Relaxed structures from a DFT study of the gas-phase ligand exchange GaF3 + AlCl3 → GaClF2 + AlCl2F

They can include metastable forms and fragments. Learned potentials proposed many of the starting structures.

A free molecule (3 F and 1 Ga atoms, singlet), relaxed in ωB97X-D3(BJ):
4
pbc="F F F"
Ga 0 0 -0.002
F -1.487 -0.78 -0.412
F 0.222 1.68 -0.344
F 1.266 -0.9 0.759

A free molecule (1 Cl, 2 F and 1 Ga atoms, singlet), relaxed in ωB97X-D3(BJ):
4
pbc="F F F"
Ga -0.005 -0.03 -0.061
Cl 0.155 0.895 1.81
F 0.23 -1.736 -0.255
F -0.38 0.871 -1.493

The products' complex (1 Al, 3 Cl, 3 F and 1 Ga atoms, singlet), relaxed in ωB97X-D3(BJ):
8
pbc="F F F"
Ga -1.434 -0.058 -0.354
F -0.133 1.107 0.454
F 0.198 -1.061 -0.529
F -1.805 0.593 -1.911
Al 1.332 0.082 0.27
Cl 2.654 0.904 -1.093
Cl 1.915 -0.663 2.112
Cl -2.727 -0.904 1.05

An intermediate (1 Al, 3 Cl, 3 F and 1 Ga atoms, singlet), relaxed in ωB97X-D3(BJ):
8
pbc="F F F"
Ga -0.921 -0.581 -1.097
F -1.065 -2.304 -1.173
F -1.414 0.494 -2.359
F 0.908 -0.16 -0.642
Al 0.876 0.532 0.995
Cl 1.718 -0.769 2.365
Cl 1.293 2.558 0.952
Cl -1.396 0.23 0.959
